Relaxed structures: Im-3m Nb(110) on P6422 TaSi2(10-10)

4 cells of Nb(110) on 1 of TaSi2(10-10), with [1-10] along [1-210]; the film is strained by +2.3% and −0.5% in the plane and −1.6% along its normal. The learned potential PET-MAD placed the film on the substrate, for up to three pairs of terminations. DFT then relaxed up to 6 Å on each side of the interface, with the rest of the substrate held and the rest of the film rigid, and the same atoms of each slab alone.

The interface (Nb20Si18Ta9), relaxed in r2SCAN+rVV10:
47
Lattice="4.7672 0 0 0 6.5525 0 0 0 35.84" pbc="T T F"
Ta 2.384 4.369 6.957
Si 3.484 0.061 7.266
Si 1.293 2.124 7.269
Si 0.001 4.371 7.909
Ta 3.566 2.202 8.723
Ta 1.2 6.541 8.717
Si 2.384 4.37 9.545
Si 1.231 2.187 10.092
Si 3.538 6.548 10.087
Ta 0 4.366 10.799
Si 1.251 0.004 11.42
Si 3.516 2.18 11.424
Si 2.384 4.368 12.067
Ta 3.575 0 12.821
Ta 1.192 2.184 12.821
Si 0 4.368 13.582
Si 3.625 2.194 14.231
Si 1.142 6.543 14.23
Ta 2.383 4.368 14.909
Si 3.643 -0.001 15.517
Si 1.123 2.185 15.517
Si 4.767 4.368 16.219
Ta 3.546 2.218 16.944
Ta 1.22 6.519 16.943
Si 2.382 4.368 17.88
Si 1.107 2.287 18.046
Si 3.66 6.448 18.043
Nb 4.766 4.37 19.279
Nb 4.763 1.094 19.963
Nb 2.518 2.762 20.057
Nb 2.243 5.983 20.052
Nb 0.014 2.767 22.194
Nb 2.379 4.375 22.205
Nb 4.746 5.982 22.194
Nb 2.38 1.098 22.274
Nb 4.764 1.1 24.487
Nb 2.38 2.738 24.487
Nb 4.764 4.377 24.487
Nb 2.38 6.015 24.487
Nb 2.38 1.098 26.802
Nb 4.763 2.736 26.802
Nb 2.38 4.374 26.802
Nb 4.763 6.012 26.802
Nb 4.764 1.093 28.999
Nb 2.381 2.731 28.999
Nb 4.764 4.369 28.999
Nb 2.381 6.007 28.999

The strained slab of Im-3m Nb(110) alone (Nb20), relaxed in r2SCAN+rVV10:
20
Lattice="4.7672 0 0 0 6.5525 0 0 0 22.4" pbc="T T F"
Nb 4.757 1.093 6.715
Nb 2.373 2.732 6.717
Nb 4.755 4.37 6.716
Nb 2.369 6.008 6.717
Nb 2.373 1.096 8.903
Nb 4.757 2.735 8.903
Nb 2.372 4.373 8.903
Nb 4.755 6.011 8.903
Nb 4.756 1.1 11.202
Nb 2.372 2.739 11.202
Nb 4.756 4.377 11.202
Nb 2.372 6.015 11.202
Nb 2.372 1.098 13.517
Nb 4.755 2.736 13.517
Nb 2.372 4.374 13.517
Nb 4.755 6.012 13.517
Nb 4.757 1.093 15.713
Nb 2.373 2.731 15.713
Nb 4.757 4.369 15.713
Nb 2.373 6.007 15.713

The interface (Nb20Si18Ta9), relaxed in r2SCAN+rVV10:
47
Lattice="4.7672 0 0 0 6.5525 0 0 0 35.84" pbc="T T F"
Si 1.373 2.404 6.899
Si 3.402 6.343 6.903
Si 4.767 4.369 7.326
Ta 1.132 0.007 8.053
Ta 3.637 2.18 8.057
Si 2.384 4.37 8.678
Si 3.498 0.018 9.484
Si 1.273 2.169 9.483
Ta 4.765 4.369 10.102
Si 3.529 2.205 10.758
Si 1.238 6.534 10.755
Si 2.382 4.369 11.372
Ta 3.575 0 12.136
Ta 1.192 2.184 12.136
Si 4.766 4.369 12.874
Si 1.133 0.012 13.567
Si 3.638 2.17 13.571
Ta 2.381 4.366 14.175
Si 3.61 0.001 14.907
Si 1.149 2.186 14.897
Si 0.002 4.362 15.394
Ta 3.608 2.206 16.307
Ta 1.174 6.527 16.281
Si 2.39 4.435 17.191
Si 1.232 2.084 17.737
Si 3.672 0.075 17.801
Ta 4.755 4.309 18.023
Nb 1.598 0.309 19.698
Nb 4.119 1.977 19.719
Nb 1.894 3.58 19.898
Nb 4.048 5.395 20.216
Nb 4.087 0.384 22.217
Nb 1.708 1.964 22.156
Nb 4.108 3.563 22.242
Nb 1.7 5.241 22.19
Nb 1.701 0.326 24.475
Nb 4.085 1.964 24.475
Nb 1.701 3.602 24.475
Nb 4.085 5.24 24.475
Nb 4.084 0.323 26.79
Nb 1.701 1.961 26.79
Nb 4.084 3.6 26.79
Nb 1.701 5.238 26.79
Nb 1.702 0.318 28.987
Nb 4.085 1.956 28.987
Nb 1.702 3.594 28.987
Nb 4.085 5.232 28.987
